Relaxed structures from a DFT study of interstitial Cd in Si (Fd-3m)

They can include metastable forms and reference structures, such as a clean host or a free molecule. Learned potentials proposed many of the starting structures, and made any amorphous part.

A periodic cell (CdSi216), relaxed in HSE06:
217
Lattice="16.3327 0 0 0 0 16.3327 0 -16.3327 0" pbc="T T T"
Cd 14.666 -1.666 0.306
Si 6.126 -15.65 0.68
Si 11.567 -15.661 0.678
Si 0.79 -15.542 0.663
Si 3.458 -12.875 0.678
Si 8.847 -12.931 0.681
Si 14.295 -12.926 0.676
Si 0.682 -10.207 0.68
Si 6.132 -10.201 0.683
Si 11.567 -10.213 0.681
Si 3.402 -7.486 0.681
Si 8.812 -7.521 0.689
Si 14.283 -7.498 0.688
Si 11.478 -4.855 0.683
Si 0.672 -4.766 0.678
Si 6.12 -4.766 0.681
Si 3.406 -2.038 0.676
Si 8.834 -2.049 0.688
Si 13.267 -3.066 1.705
Si 4.766 -14.287 2.038
Si 10.209 -14.293 2.039
Si 15.654 -14.297 2.026
Si 2.046 -11.567 2.038
Si 7.483 -11.572 2.041
Si 12.93 -11.572 2.041
Si 10.197 -8.862 2.044
Si 15.652 -8.852 2.046
Si 4.76 -8.849 2.041
Si 2.039 -6.124 2.039
Si 7.471 -6.136 2.044
Si 4.76 -3.402 2.041
Si 2.036 -0.679 2.026
Si 7.481 -0.68 2.046
Si 12.914 -6.156 2.058
Si 15.663 -3.504 2.143
Si 10.177 -3.419 2.058
Si 12.829 -0.67 2.143
Si 3.398 -15.653 3.395
Si 14.294 -15.661 3.405
Si 8.839 -15.649 3.406
Si 0.679 -12.935 3.395
Si 6.123 -12.931 3.403
Si 11.57 -12.935 3.402
Si 3.402 -10.21 3.403
Si 8.841 -10.218 3.408
Si 14.29 -10.213 3.405
Si 0.684 -7.494 3.406
Si 6.115 -7.492 3.408
Si 11.555 -7.512 3.416
Si 3.398 -4.763 3.402
Si 8.821 -4.777 3.416
Si 0.672 -2.039 3.405
Si 6.12 -2.042 3.405
Si 14.289 -4.855 3.494
Si 11.478 -2.044 3.494
Si 2.039 -14.293 4.758
Si 7.482 -14.287 4.762
Si 12.932 -14.293 4.763
Si 4.764 -11.569 4.76
Si 10.206 -11.577 4.765
Si 15.654 -11.574 4.761
Si 2.046 -8.851 4.762
Si 7.482 -8.85 4.765
Si 12.927 -8.862 4.775
Si 15.669 -6.192 4.831
Si 4.756 -6.127 4.765
Si 10.201 -6.131 4.77
Si 2.039 -3.401 4.763
Si 7.471 -3.405 4.775
Si 12.914 -3.419 4.795
Si 4.759 -0.679 4.761
Si 10.14 -0.664 4.831
Si 15.645 -0.688 4.773
Si 0.679 -15.653 6.122
Si 6.124 -15.652 6.121
Si 11.566 -15.649 6.133
Si 3.403 -12.929 6.117
Si 8.845 -12.934 6.126
Si 14.29 -12.931 6.125
Si 0.68 -10.209 6.121
Si 6.123 -10.21 6.126
Si 11.564 -10.218 6.131
Si 3.399 -7.487 6.126
Si 8.842 -7.491 6.13
Si 0.684 -4.767 6.133
Si 6.115 -4.769 6.131
Si 3.402 -2.042 6.125
Si 14.283 -2.049 6.137
Si 14.282 -7.521 6.159
Si 11.555 -4.777 6.15
Si 8.812 -2.05 6.159
Si 4.766 -14.286 7.477
Si 10.21 -14.287 7.49
Si 15.653 -14.291 7.483
Si 2.046 -11.566 7.477
Si 7.486 -11.569 7.485
Si 12.931 -11.572 7.488
Si 10.206 -8.85 7.489
Si 15.656 -8.858 7.497
Si 4.763 -8.846 7.485
Si 2.046 -6.123 7.49
Si 7.482 -6.126 7.489
Si 12.927 -6.136 7.501
Si 4.76 -3.402 7.488
Si 10.197 -3.405 7.501
Si 15.653 -3.407 7.491
Si 2.042 -0.68 7.483
Si 7.475 -0.677 7.497
Si 12.926 -0.68 7.491
Si 8.851 -15.652 8.848
Si 14.292 -15.65 8.845
Si 3.409 -15.648 8.835
Si 0.685 -12.924 8.835
Si 6.127 -12.93 8.845
Si 11.568 -12.931 8.849
Si 3.403 -10.206 8.845
Si 8.846 -10.21 8.849
Si 14.289 -10.201 8.839
Si 0.68 -7.482 8.848
Si 6.123 -7.487 8.849
Si 3.402 -4.764 8.849
Si 0.682 -2.041 8.845
Si 6.132 -2.044 8.839
Si 11.564 -7.492 8.857
Si 8.841 -4.769 8.857
Si 14.29 -4.766 8.852
Si 11.567 -2.042 8.852
Si 2.05 -14.283 10.193
Si 7.494 -14.286 10.205
Si 12.933 -14.287 10.206
Si 4.767 -11.566 10.205
Si 10.212 -11.569 10.208
Si 15.663 -11.538 10.177
Si 2.046 -8.838 10.205
Si 7.486 -8.846 10.208
Si 12.931 -8.849 10.211
Si 4.764 -6.121 10.208
Si 10.206 -6.127 10.215
Si 15.654 -6.122 10.212
Si 2.046 -3.399 10.206
Si 7.483 -3.402 10.211
Si 12.93 -3.402 10.211
Si 4.795 -0.67 10.177
Si 10.21 -0.679 10.212
Si 15.657 -0.676 10.204
Si 14.293 -12.875 11.514
Si 3.458 -2.039 11.514
Si 11.577 -15.653 11.574
Si 0.692 -15.641 11.552
Si 6.136 -15.648 11.562
Si 3.407 -12.926 11.564
Si 8.855 -12.929 11.568
Si 0.685 -10.196 11.562
Si 6.127 -10.206 11.568
Si 11.568 -10.21 11.569
Si 3.403 -7.478 11.568
Si 8.845 -7.487 11.573
Si 14.29 -7.486 11.57
Si 0.679 -4.756 11.574
Si 6.123 -4.764 11.569
Si 11.57 -4.763 11.574
Si 8.847 -2.042 11.57
Si 14.295 -2.038 11.565
Si 15.662 -14.208 12.847
Si 2.125 -0.671 12.847
Si 4.778 -14.283 12.921
Si 10.213 -14.293 12.932
Si 2.05 -11.554 12.922
Si 7.494 -11.566 12.925
Si 12.933 -11.567 12.926
Si 10.21 -8.851 12.926
Si 4.766 -8.838 12.925
Si 15.653 -8.844 12.929
Si 2.039 -6.119 12.932
Si 7.482 -6.123 12.926
Si 12.932 -6.124 12.932
Si 4.766 -3.399 12.926
Si 10.209 -3.401 12.932
Si 15.654 -3.387 12.936
Si 7.488 -0.68 12.929
Si 12.946 -0.678 12.936
Si 14.308 -15.542 14.181
Si 0.79 -2.024 14.181
Si 8.849 -15.653 14.292
Si 3.42 -15.641 14.28
Si 0.692 -12.913 14.28
Si 6.136 -12.924 14.287
Si 11.577 -12.935 14.292
Si 3.409 -10.196 14.287
Si 8.851 -10.209 14.291
Si 14.292 -10.207 14.289
Si 0.679 -7.484 14.292
Si 6.124 -7.482 14.291
Si 11.566 -7.494 14.288
Si 3.398 -4.756 14.292
Si 8.839 -4.767 14.288
Si 14.294 -4.766 14.299
Si 6.126 -2.041 14.289
Si 11.567 -2.039 14.299
Si 16.032 -0.301 15.272
Si 2.125 -14.208 15.642
Si 15.657 -11.565 15.647
Si 4.795 -11.538 15.642
Si 7.475 -8.858 15.648
Si 10.14 -6.192 15.635
Si 12.829 -3.504 15.641
Si 4.768 -0.676 15.647
Si 7.488 -14.291 15.652
Si 12.946 -14.297 15.65
Si 10.21 -11.574 15.651
Si 12.926 -8.852 15.652
Si 2.042 -8.844 15.652
Si 4.759 -6.122 15.651
Si 15.645 -6.134 15.66
Si 2.036 -3.387 15.65
Si 7.481 -3.407 15.652
Si 10.199 -0.688 15.66

A periodic cell (CdSi216, charge +1, net moment 1 μB), relaxed in HSE06:
217
Lattice="16.3327 0 0 0 0 16.3327 0 -16.3327 0" pbc="T T T"
Si 6.12 -15.651 0.682
Si 0.707 -15.635 0.698
Si 3.407 -12.924 0.683
Si 8.816 -12.899 0.674
Si 14.308 -12.904 0.698
Si 0.686 -10.204 0.683
Si 6.117 -10.201 0.681
Si 11.567 -10.203 0.682
Si 3.41 -7.493 0.681
Si 8.841 -7.491 0.683
Si 14.292 -7.491 0.682
Si 0.711 -4.795 0.674
Si 6.12 -4.77 0.683
Si 11.552 -4.79 0.698
Si 8.82 -2.059 0.698
Si 3.408 -2.043 0.682
Si 11.465 -15.548 0.785
Si 14.395 -2.146 0.785
Si 4.762 -14.289 2.044
Si 15.657 -14.287 2.047
Si 2.043 -11.568 2.042
Si 7.469 -11.553 2.048
Si 12.927 -11.556 2.048
Si 4.763 -8.847 2.045
Si 10.205 -8.846 2.044
Si 15.654 -8.848 2.044
Si 2.058 -6.141 2.048
Si 7.484 -6.127 2.043
Si 12.932 -6.138 2.048
Si 4.765 -3.406 2.044
Si 10.203 -3.408 2.047
Si 2.054 -0.683 2.048
Si 7.473 -0.678 2.048
Si 10.115 -14.199 2.134
Si 15.744 -3.495 2.134
Si 12.93 -0.681 2.119
Si 3.407 -15.65 3.409
Si 8.816 -15.659 3.433
Si 14.308 -15.635 3.429
Si 0.685 -12.926 3.407
Si 6.12 -12.928 3.405
Si 11.575 -12.9 3.434
Si 3.403 -10.208 3.404
Si 8.844 -10.204 3.406
Si 14.293 -10.204 3.409
Si 0.683 -7.49 3.405
Si 6.124 -7.487 3.404
Si 11.567 -7.491 3.409
Si 3.407 -4.767 3.406
Si 8.842 -4.768 3.407
Si 14.284 -4.795 3.433
Si 11.552 -2.059 3.429
Si 0.711 -2.035 3.434
Si 6.12 -2.044 3.409
Si 2.043 -14.291 4.766
Si 7.469 -14.285 4.78
Si 12.928 -14.285 4.777
Si 4.762 -11.567 4.766
Si 10.201 -11.553 4.78
Si 15.653 -11.567 4.766
Si 2.043 -8.849 4.766
Si 7.484 -8.845 4.766
Si 12.93 -8.847 4.769
Si 4.765 -6.127 4.766
Si 10.207 -6.127 4.766
Si 15.658 -6.141 4.78
Si 2.058 -3.409 4.78
Si 7.484 -3.404 4.766
Si 12.932 -3.41 4.777
Si 4.764 -0.681 4.769
Si 10.201 -0.678 4.777
Si 15.659 -0.683 4.777
Si 0.686 -15.65 6.13
Si 6.117 -15.652 6.132
Si 11.567 -15.651 6.13
Si 3.403 -12.929 6.126
Si 8.844 -12.928 6.129
Si 14.293 -12.924 6.13
Si 0.682 -10.208 6.126
Si 6.124 -10.208 6.126
Si 11.568 -10.201 6.132
Si 3.403 -7.487 6.126
Si 8.845 -7.487 6.126
Si 14.291 -7.493 6.132
Si 0.683 -4.767 6.129
Si 6.124 -4.766 6.126
Si 11.567 -4.77 6.13
Si 3.41 -2.042 6.132
Si 8.841 -2.044 6.13
Si 14.292 -2.043 6.13
Si 4.764 -14.288 7.486
Si 10.205 -14.289 7.487
Si 15.654 -14.289 7.485
Si 2.043 -11.567 7.484
Si 7.484 -11.567 7.488
Si 12.93 -11.565 7.486
Si 4.764 -8.847 7.486
Si 10.205 -8.847 7.486
Si 15.655 -8.847 7.486
Si 2.043 -6.127 7.488
Si 7.484 -6.127 7.484
Si 12.93 -6.13 7.486
Si 4.763 -3.406 7.486
Si 10.205 -3.405 7.485
Si 15.654 -3.405 7.487
Si 2.046 -0.681 7.486
Si 7.481 -0.681 7.486
Si 12.93 -0.681 7.486
Si 3.41 -15.652 8.84
Si 8.84 -15.65 8.842
Si 14.292 -15.651 8.842
Si 0.683 -12.928 8.843
Si 6.124 -12.929 8.846
Si 11.567 -12.924 8.843
Si 3.403 -10.208 8.846
Si 8.845 -10.208 8.847
Si 14.291 -10.201 8.84
Si 0.682 -7.487 8.846
Si 6.124 -7.487 8.846
Si 11.569 -7.493 8.84
Si 3.403 -4.766 8.847
Si 8.844 -4.767 8.843
Si 14.293 -4.77 8.842
Si 0.686 -2.044 8.842
Si 6.117 -2.042 8.84
Si 11.567 -2.043 8.842
Si 2.058 -14.285 10.192
Si 7.484 -14.291 10.206
Si 12.932 -14.285 10.195
Si 4.765 -11.567 10.206
Si 10.207 -11.568 10.206
Si 15.658 -11.553 10.192
Si 2.043 -8.845 10.206
Si 7.484 -8.849 10.206
Si 12.93 -8.847 10.203
Si 4.762 -6.127 10.206
Si 10.201 -6.141 10.192
Si 15.653 -6.127 10.206
Si 2.043 -3.404 10.206
Si 7.469 -3.409 10.192
Si 12.927 -3.41 10.195
Si 4.763 -0.681 10.203
Si 10.201 -0.683 10.195
Si 15.658 -0.678 10.195
Si 0.711 -15.659 11.538
Si 11.551 -15.635 11.543
Si 14.284 -12.9 11.538
Si 11.575 -4.795 11.538
Si 14.308 -2.059 11.543
Si 8.816 -2.035 11.538
Si 6.12 -15.65 11.563
Si 3.407 -12.928 11.566
Si 8.842 -12.926 11.565
Si 0.683 -10.204 11.566
Si 6.124 -10.208 11.568
Si 11.567 -10.204 11.563
Si 3.403 -7.487 11.568
Si 8.844 -7.49 11.567
Si 14.293 -7.491 11.563
Si 0.685 -4.769 11.565
Si 6.12 -4.767 11.566
Si 3.407 -2.044 11.563
Si 15.744 -14.199 12.838
Si 10.115 -3.495 12.838
Si 4.765 -14.289 12.928
Si 10.203 -14.287 12.925
Si 2.058 -11.553 12.924
Si 7.484 -11.567 12.93
Si 12.932 -11.557 12.924
Si 4.764 -8.847 12.927
Si 10.205 -8.848 12.928
Si 15.654 -8.846 12.928
Si 2.043 -6.127 12.929
Si 7.469 -6.141 12.924
Si 12.928 -6.138 12.924
Si 4.762 -3.405 12.928
Si 15.657 -3.408 12.925
Si 2.054 -0.679 12.924
Si 7.473 -0.683 12.923
Si 12.93 -0.681 12.853
Si 14.395 -15.548 14.187
Si 11.465 -2.146 14.187
Si 3.407 -15.651 14.29
Si 8.82 -15.635 14.274
Si 0.711 -12.9 14.298
Si 6.12 -12.924 14.289
Si 11.551 -12.904 14.274
Si 3.41 -10.201 14.291
Si 8.84 -10.204 14.289
Si 14.292 -10.203 14.29
Si 0.686 -7.491 14.289
Si 6.117 -7.493 14.291
Si 11.567 -7.491 14.29
Si 3.407 -4.77 14.289
Si 8.816 -4.795 14.298
Si 14.308 -4.791 14.274
Si 0.707 -2.059 14.274
Si 6.12 -2.043 14.29
Si 2.054 -14.285 15.65
Si 15.658 -11.557 15.65
Si 7.473 -14.285 15.655
Si 12.93 -14.214 15.652
Si 4.763 -11.565 15.652
Si 10.201 -11.556 15.655
Si 2.046 -8.847 15.652
Si 7.481 -8.847 15.652
Si 12.93 -8.847 15.652
Si 4.764 -6.13 15.652
Si 10.201 -6.138 15.65
Si 15.659 -6.138 15.655
Si 12.93 -3.481 15.652
Si 2.054 -3.41 15.655
Si 7.473 -3.41 15.65
Si 4.764 -0.681 15.652
Si 10.13 -0.681 15.652
Cd 12.93 -0.681 15.652
Si 15.729 -0.681 15.652

A periodic cell (CdSi216, charge +2), relaxed in HSE06:
217
Lattice="16.3327 0 0 0 0 16.3327 0 -16.3327 0" pbc="T T T"
Si 6.117 -15.651 0.682
Si 0.708 -15.629 0.704
Si 3.408 -12.923 0.684
Si 8.818 -12.901 0.67
Si 14.315 -12.903 0.704
Si 0.687 -10.203 0.684
Si 6.118 -10.202 0.681
Si 11.567 -10.201 0.682
Si 3.409 -7.492 0.681
Si 8.84 -7.492 0.684
Si 14.293 -7.493 0.682
Si 0.71 -4.793 0.67
Si 6.119 -4.771 0.684
Si 11.545 -4.791 0.704
Si 8.82 -2.065 0.704
Si 3.41 -2.043 0.682
Si 11.466 -15.549 0.784
Si 14.394 -2.145 0.784
Si 4.763 -14.288 2.045
Si 2.045 -11.566 2.043
Si 7.471 -11.554 2.05
Si 12.928 -11.553 2.048
Si 4.764 -8.847 2.045
Si 10.205 -8.846 2.045
Si 15.655 -8.848 2.045
Si 2.057 -6.14 2.05
Si 7.482 -6.128 2.043
Si 12.932 -6.141 2.048
Si 4.764 -3.406 2.045
Si 2.057 -0.683 2.048
Si 7.47 -0.678 2.048
Si 15.662 -14.281 2.052
Si 10.119 -14.202 2.131
Si 15.741 -3.492 2.131
Si 10.198 -3.413 2.052
Si 12.93 -0.681 2.129
Si 8.818 -15.663 3.432
Si 3.408 -15.648 3.409
Si 14.315 -15.629 3.43
Si 0.69 -12.921 3.412
Si 6.12 -12.927 3.406
Si 11.58 -12.901 3.432
Si 3.404 -10.207 3.405
Si 8.844 -10.203 3.406
Si 14.295 -10.202 3.409
Si 0.684 -7.491 3.406
Si 6.123 -7.487 3.405
Si 11.565 -7.492 3.409
Si 3.407 -4.767 3.406
Si 8.838 -4.773 3.412
Si 14.28 -4.793 3.432
Si 11.545 -2.065 3.43
Si 0.71 -2.031 3.432
Si 6.119 -2.046 3.409
Si 2.045 -14.29 4.767
Si 7.471 -14.283 4.779
Si 12.928 -14.285 4.78
Si 4.762 -11.566 4.766
Si 10.2 -11.554 4.779
Si 15.654 -11.566 4.767
Si 2.044 -8.849 4.766
Si 7.483 -8.846 4.766
Si 12.93 -8.847 4.768
Si 4.765 -6.128 4.766
Si 10.206 -6.128 4.767
Si 15.66 -6.14 4.779
Si 2.057 -3.411 4.779
Si 7.482 -3.404 4.767
Si 12.932 -3.409 4.78
Si 4.764 -0.681 4.768
Si 10.202 -0.678 4.78
Si 15.658 -0.683 4.78
Si 6.118 -15.652 6.131
Si 11.567 -15.651 6.132
Si 0.687 -15.648 6.13
Si 3.404 -12.928 6.126
Si 8.844 -12.927 6.13
Si 14.295 -12.923 6.13
Si 0.683 -10.207 6.126
Si 6.124 -10.207 6.126
Si 11.569 -10.202 6.131
Si 3.404 -7.487 6.126
Si 8.844 -7.487 6.126
Si 14.291 -7.492 6.131
Si 0.684 -4.767 6.129
Si 6.123 -4.766 6.126
Si 11.565 -4.771 6.13
Si 3.409 -2.042 6.131
Si 8.84 -2.046 6.13
Si 14.293 -2.043 6.132
Si 4.764 -14.288 7.486
Si 10.205 -14.288 7.487
Si 15.655 -14.288 7.485
Si 2.044 -11.566 7.484
Si 7.483 -11.566 7.487
Si 12.93 -11.565 7.486
Si 4.764 -8.847 7.486
Si 10.204 -8.847 7.486
Si 15.656 -8.847 7.486
Si 2.044 -6.128 7.487
Si 7.483 -6.128 7.484
Si 12.93 -6.129 7.486
Si 4.764 -3.406 7.486
Si 10.205 -3.406 7.485
Si 15.655 -3.406 7.486
Si 2.046 -0.681 7.486
Si 7.481 -0.681 7.486
Si 12.93 -0.681 7.486
Si 3.409 -15.652 8.84
Si 14.293 -15.651 8.84
Si 8.84 -15.648 8.841
Si 0.684 -12.927 8.842
Si 6.123 -12.928 8.845
Si 11.565 -12.923 8.841
Si 3.404 -10.207 8.846
Si 8.844 -10.207 8.845
Si 14.291 -10.202 8.84
Si 0.683 -7.487 8.845
Si 6.124 -7.487 8.846
Si 11.569 -7.492 8.841
Si 3.404 -4.766 8.845
Si 8.844 -4.767 8.842
Si 14.295 -4.771 8.841
Si 0.687 -2.046 8.841
Si 6.118 -2.042 8.841
Si 11.567 -2.043 8.84
Si 2.057 -14.283 10.193
Si 7.482 -14.29 10.204
Si 12.932 -14.285 10.192
Si 4.765 -11.566 10.205
Si 10.206 -11.566 10.204
Si 15.66 -11.554 10.193
Si 2.044 -8.846 10.205
Si 7.483 -8.849 10.205
Si 12.93 -8.847 10.204
Si 4.762 -6.128 10.205
Si 10.2 -6.14 10.193
Si 15.654 -6.128 10.204
Si 2.045 -3.404 10.204
Si 7.471 -3.411 10.193
Si 12.928 -3.409 10.192
Si 4.764 -0.681 10.204
Si 10.202 -0.683 10.192
Si 15.658 -0.679 10.192
Si 0.71 -15.663 11.54
Si 11.545 -15.629 11.542
Si 14.28 -12.901 11.54
Si 11.58 -4.793 11.54
Si 14.315 -2.065 11.542
Si 8.818 -2.031 11.54
Si 6.119 -15.649 11.562
Si 3.407 -12.927 11.566
Si 8.838 -12.921 11.56
Si 0.684 -10.203 11.566
Si 6.123 -10.207 11.566
Si 11.565 -10.203 11.562
Si 3.404 -7.487 11.566
Si 8.844 -7.491 11.566
Si 14.295 -7.492 11.562
Si 0.69 -4.773 11.56
Si 6.12 -4.767 11.566
Si 3.408 -2.046 11.562
Si 15.741 -14.202 12.841
Si 10.119 -3.492 12.841
Si 12.93 -0.681 12.843
Si 4.764 -14.288 12.927
Si 10.198 -14.281 12.92
Si 2.057 -11.554 12.922
Si 7.482 -11.566 12.929
Si 12.932 -11.553 12.924
Si 4.764 -8.847 12.926
Si 10.205 -8.848 12.927
Si 15.655 -8.846 12.927
Si 2.045 -6.128 12.929
Si 7.471 -6.14 12.922
Si 12.928 -6.141 12.924
Si 4.763 -3.406 12.927
Si 15.662 -3.413 12.92
Si 2.057 -0.678 12.924
Si 7.47 -0.683 12.924
Si 14.394 -15.549 14.188
Si 11.466 -2.145 14.188
Si 3.41 -15.651 14.29
Si 8.82 -15.629 14.268
Si 0.71 -12.901 14.302
Si 6.119 -12.923 14.287
Si 11.545 -12.903 14.268
Si 3.409 -10.202 14.291
Si 8.84 -10.202 14.287
Si 14.293 -10.201 14.29
Si 0.687 -7.492 14.287
Si 6.118 -7.492 14.291
Si 11.567 -7.493 14.29
Si 3.408 -4.771 14.287
Si 8.818 -4.793 14.302
Si 14.315 -4.791 14.268
Si 0.708 -2.065 14.268
Si 6.117 -2.043 14.29
Si 2.057 -14.285 15.65
Si 7.47 -14.285 15.654
Si 12.93 -14.204 15.652
Si 4.764 -11.565 15.652
Si 10.202 -11.553 15.654
Si 15.658 -11.553 15.65
Si 2.046 -8.847 15.652
Si 7.481 -8.847 15.652
Si 12.93 -8.847 15.652
Si 4.764 -6.129 15.652
Si 10.202 -6.141 15.65
Si 15.658 -6.141 15.654
Si 12.93 -3.49 15.652
Si 2.057 -3.409 15.654
Si 7.47 -3.409 15.65
Si 4.764 -0.681 15.652
Si 10.121 -0.681 15.652
Cd 12.93 -0.681 15.652
Si 15.739 -0.681 15.652

A periodic cell (CdSi216, charge +2), relaxed in HSE06:
217
Lattice="16.3327 0 0 0 0 16.3327 0 -16.3327 0" pbc="T T T"
Si 6.118 -15.651 0.682
Si 0.708 -15.629 0.704
Si 3.408 -12.924 0.684
Si 8.818 -12.901 0.669
Si 14.315 -12.903 0.704
Si 0.688 -10.203 0.684
Si 6.119 -10.202 0.68
Si 11.568 -10.201 0.682
Si 3.409 -7.493 0.68
Si 8.84 -7.492 0.684
Si 14.293 -7.493 0.682
Si 0.71 -4.793 0.669
Si 6.119 -4.771 0.684
Si 11.546 -4.791 0.704
Si 8.82 -2.066 0.704
Si 3.41 -2.043 0.682
Si 11.466 -15.55 0.783
Si 14.394 -2.145 0.783
Si 4.763 -14.288 2.045
Si 2.045 -11.566 2.043
Si 7.471 -11.554 2.049
Si 12.928 -11.553 2.048
Si 4.764 -8.847 2.045
Si 10.205 -8.847 2.045
Si 15.656 -8.848 2.045
Si 2.057 -6.14 2.049
Si 7.482 -6.129 2.043
Si 12.932 -6.141 2.048
Si 4.765 -3.406 2.045
Si 2.058 -0.683 2.048
Si 7.47 -0.679 2.048
Si 15.662 -14.281 2.052
Si 10.119 -14.202 2.13
Si 15.741 -3.492 2.13
Si 10.198 -3.413 2.051
Si 12.93 -0.681 2.128
Si 8.818 -15.664 3.431
Si 3.408 -15.649 3.409
Si 14.315 -15.629 3.43
Si 0.69 -12.921 3.412
Si 6.12 -12.927 3.406
Si 11.58 -12.901 3.431
Si 3.404 -10.207 3.405
Si 8.844 -10.204 3.406
Si 14.295 -10.203 3.409
Si 0.684 -7.491 3.406
Si 6.123 -7.488 3.405
Si 11.565 -7.492 3.409
Si 3.407 -4.767 3.406
Si 8.838 -4.773 3.412
Si 14.28 -4.793 3.431
Si 11.546 -2.066 3.43
Si 0.71 -2.031 3.431
Si 6.119 -2.046 3.409
Si 2.045 -14.29 4.767
Si 7.471 -14.284 4.779
Si 12.928 -14.285 4.779
Si 4.762 -11.567 4.766
Si 10.2 -11.554 4.779
Si 15.654 -11.566 4.767
Si 2.044 -8.849 4.766
Si 7.483 -8.846 4.766
Si 12.93 -8.847 4.768
Si 4.765 -6.128 4.766
Si 10.207 -6.129 4.767
Si 15.66 -6.14 4.779
Si 2.057 -3.411 4.779
Si 7.482 -3.405 4.767
Si 12.932 -3.409 4.779
Si 4.764 -0.681 4.768
Si 10.202 -0.679 4.779
Si 15.658 -0.683 4.779
Si 6.119 -15.653 6.131
Si 11.568 -15.651 6.132
Si 0.688 -15.649 6.13
Si 3.404 -12.928 6.126
Si 8.844 -12.927 6.129
Si 14.295 -12.924 6.13
Si 0.683 -10.207 6.126
Si 6.124 -10.207 6.126
Si 11.569 -10.202 6.131
Si 3.404 -7.487 6.126
Si 8.844 -7.488 6.126
Si 14.291 -7.492 6.131
Si 0.684 -4.767 6.129
Si 6.123 -4.767 6.126
Si 11.565 -4.771 6.13
Si 3.409 -2.042 6.131
Si 8.84 -2.046 6.13
Si 14.293 -2.044 6.132
Si 4.764 -14.288 7.486
Si 10.205 -14.288 7.486
Si 15.656 -14.288 7.485
Si 2.044 -11.567 7.484
Si 7.483 -11.567 7.487
Si 12.93 -11.565 7.486
Si 4.764 -8.847 7.486
Si 10.204 -8.847 7.486
Si 15.656 -8.847 7.485
Si 2.044 -6.128 7.487
Si 7.483 -6.128 7.484
Si 12.93 -6.13 7.486
Si 4.764 -3.407 7.486
Si 10.205 -3.406 7.485
Si 15.656 -3.406 7.486
Si 2.046 -0.681 7.486
Si 7.482 -0.681 7.486
Si 12.93 -0.681 7.486
Si 3.409 -15.653 8.84
Si 14.293 -15.651 8.839
Si 8.84 -15.649 8.841
Si 0.684 -12.927 8.842
Si 6.123 -12.928 8.845
Si 11.565 -12.924 8.841
Si 3.404 -10.207 8.846
Si 8.844 -10.207 8.845
Si 14.291 -10.202 8.84
Si 0.683 -7.488 8.845
Si 6.124 -7.487 8.846
Si 11.569 -7.493 8.84
Si 3.404 -4.767 8.845
Si 8.844 -4.767 8.842
Si 14.295 -4.771 8.841
Si 0.687 -2.046 8.841
Si 6.118 -2.042 8.84
Si 11.568 -2.044 8.839
Si 2.057 -14.284 10.192
Si 7.482 -14.29 10.204
Si 12.932 -14.285 10.192
Si 4.765 -11.567 10.205
Si 10.207 -11.566 10.204
Si 15.66 -11.554 10.192
Si 2.044 -8.846 10.205
Si 7.483 -8.849 10.205
Si 12.93 -8.847 10.203
Si 4.762 -6.128 10.205
Si 10.2 -6.14 10.192
Si 15.654 -6.129 10.204
Si 2.045 -3.405 10.204
Si 7.471 -3.411 10.192
Si 12.928 -3.409 10.192
Si 4.764 -0.681 10.203
Si 10.202 -0.683 10.192
Si 15.658 -0.679 10.192
Si 0.71 -15.664 11.54
Si 11.546 -15.629 11.542
Si 14.28 -12.901 11.54
Si 11.58 -4.793 11.54
Si 14.315 -2.065 11.542
Si 8.818 -2.031 11.54
Si 6.119 -15.649 11.562
Si 3.407 -12.927 11.566
Si 8.838 -12.921 11.56
Si 0.684 -10.204 11.566
Si 6.123 -10.207 11.566
Si 11.565 -10.203 11.562
Si 3.404 -7.488 11.566
Si 8.844 -7.491 11.566
Si 14.295 -7.492 11.562
Si 0.69 -4.773 11.56
Si 6.12 -4.767 11.566
Si 3.408 -2.046 11.562
Si 15.742 -14.202 12.84
Si 10.119 -3.492 12.84
Si 12.93 -0.681 12.843
Si 4.764 -14.288 12.927
Si 10.198 -14.282 12.92
Si 2.057 -11.554 12.922
Si 7.482 -11.566 12.928
Si 12.932 -11.554 12.924
Si 4.764 -8.847 12.926
Si 10.205 -8.848 12.927
Si 15.656 -8.847 12.927
Si 2.045 -6.129 12.928
Si 7.471 -6.14 12.922
Si 12.928 -6.141 12.924
Si 4.763 -3.406 12.927
Si 15.662 -3.413 12.92
Si 2.058 -0.679 12.924
Si 7.47 -0.683 12.924
Si 14.395 -15.549 14.188
Si 11.466 -2.145 14.188
Si 3.41 -15.651 14.289
Si 8.82 -15.629 14.268
Si 0.71 -12.901 14.302
Si 6.119 -12.924 14.287
Si 11.546 -12.903 14.268
Si 3.409 -10.202 14.291
Si 8.84 -10.203 14.287
Si 14.293 -10.201 14.289
Si 0.687 -7.492 14.287
Si 6.119 -7.493 14.291
Si 11.568 -7.493 14.289
Si 3.408 -4.771 14.287
Si 8.818 -4.793 14.302
Si 14.315 -4.791 14.268
Si 0.708 -2.065 14.268
Si 6.118 -2.044 14.289
Si 2.058 -14.285 15.65
Si 15.658 -11.554 15.65
Si 10.202 -6.141 15.65
Si 7.47 -3.409 15.65
Si 7.47 -14.285 15.654
Si 12.931 -14.205 15.652
Si 4.764 -11.565 15.652
Si 10.202 -11.553 15.654
Si 2.046 -8.847 15.652
Si 7.482 -8.847 15.652
Si 12.93 -8.847 15.652
Si 4.764 -6.13 15.652
Si 15.658 -6.141 15.654
Si 12.93 -3.49 15.652
Si 2.058 -3.409 15.654
Si 4.764 -0.681 15.652
Si 10.121 -0.681 15.652
Cd 12.93 -0.681 15.652
Si 15.739 -0.68 15.652
